Relaxed structures from a DFT study of these cases:
- solid W(acac)(OMe)3O; molecular crystal, 4 formula units per primitive cell
- gaseous W(acac)(OMe)3O; 4 formula units per primitive cell

They can include metastable forms, forms that only their symmetry keeps from distorting, and reference structures, such as a clean host or a free molecule. Many lattices were held, and may come from another functional.

The crystal (WC8H16O6), relaxed in rev-vdW-DF2 with the lattice free:
{"group": "P2_1/c", "cell": {"a": 7.412, "b": 11.958, "c": 14.29, "beta": 113.22}, "sites": [["C", "4e", 0.1364, 0.0338, 0.9181], ["C", "4e", 0.1542, 0.2445, 0.9257], ["C", "4e", 0.1551, 0.046, 0.4086], ["C", "4e", 0.1671, 0.2457, 0.6679], ["C", "4e", 0.2316, 0.1401, 0.9696], ["C", "4e", 0.2389, 0.1524, 0.4637], ["C", "4e", 0.3409, 0.7316, 0.5379], ["C", "4e", 0.4047, 0.5349, 0.2385], ["H", "4e", 0.0108, 0.5482, 0.6412], ["H", "4e", 0.0159, 0.0606, 0.3434], ["H", "4e", 0.0201, 0.2442, 0.8566], ["H", "4e", 0.102, 0.1786, 0.6116], ["H", "4e", 0.1131, 0.1729, 0.1311], ["H", "4e", 0.1195, 0.2341, 0.7311], ["H", "4e", 0.131, 0.5256, 0.4757], ["H", "4e", 0.1345, 0.5149, 0.9616], ["H", "4e", 0.2064, 0.7295, 0.5532], ["H", "4e", 0.229, 0.5056, 0.3828], ["H", "4e", 0.2602, 0.0072, 0.3811], ["H", "4e", 0.2987, 0.0086, 0.6716], ["H", "4e", 0.425, 0.654, 0.567], ["H", "4e", 0.431, 0.6963, 0.0784], ["H", "4e", 0.4609, 0.0233, 0.8034], ["H", "4e", 0.4701, 0.0642, 0.2785], ["O", "4e", 0.272, 0.6398, 0.7646], ["O", "4e", 0.2876, 0.7429, 0.4317], ["O", "4e", 0.3093, 0.628, 0.2615], ["O", "4e", 0.3743, 0.2407, 0.707], ["O", "4e", 0.3853, 0.1301, 0.0524], ["O", "4e", 0.396, 0.139, 0.5472], ["W", "4e", 0.4217, 0.7444, 0.8426]]}

A free molecule (8 C, 16 H, 6 O and 1 W atoms), relaxed in rev-vdW-DF2:
31
pbc="F F F"
H 0.014 -1.691 2.369
H 2.065 3.188 -2.735
H 2.284 1.41 -2.559
H 2.145 2.442 -1.096
H 1.712 -2.137 -2.605
H 0.471 -2.448 -1.352
H 1.883 -1.406 -0.975
H -2.576 2.807 1.26
H -0.987 2.052 1.622
H -2.453 1.029 1.443
H -3.166 -2.159 1.089
H -1.856 -3.033 1.951
H -2.146 -3.295 0.198
H 2.881 0.108 1.607
H 1.927 -0.484 3.006
H 1.864 1.238 2.509
O -1.927 0.732 -2.803
O -1.514 -0.825 -0.463
O 0.724 0.696 0.17
O 0.393 2.146 -2.174
O 0.447 -0.575 -2.232
O -1.716 1.83 -0.314
C -0.127 -1.102 1.464
C -1.209 -1.426 0.644
C 0.79 -0.063 1.195
C 1.798 2.307 -2.134
C 1.162 -1.69 -1.762
C -1.935 1.931 1.069
C -2.139 -2.549 1.008
C 1.927 0.2 2.148
W -0.736 0.764 -1.551

A free molecule (8 C, 16 H, 6 O and 1 W atoms), relaxed in rev-vdW-DF2:
31
pbc="F F F"
H -2.583 -1.464 -0.633
H 3.161 3.041 -1.689
H 1.716 2.119 -2.246
H 3.184 1.239 -1.706
H -1.787 2.947 2.143
H -0.431 2.247 3.11
H -1.78 1.202 2.545
H 3.14 -2.283 -0.614
H 1.604 -1.765 -1.389
H 1.584 -2.515 0.244
H -1.091 -3.136 1.974
H -2.711 -2.682 1.359
H -1.988 -1.837 2.769
H -1.944 1.091 -2.757
H -2.524 -0.602 -2.82
H -0.9 -0.158 -3.452
O 1.798 1.082 2.389
O -0.022 -0.787 1.386
O 0.105 0.423 -1.121
O 2.082 2.129 -0.203
O -0.452 1.815 1.073
O 2.306 -0.578 0.163
C -1.646 -0.983 -0.354
C -1.111 -1.292 0.897
C -1.011 -0.166 -1.314
C 2.558 2.133 -1.537
C -1.141 2.066 2.285
C 2.147 -1.846 -0.43
C -1.78 -2.297 1.791
C -1.644 0.035 -2.664
W 1.162 0.822 0.801
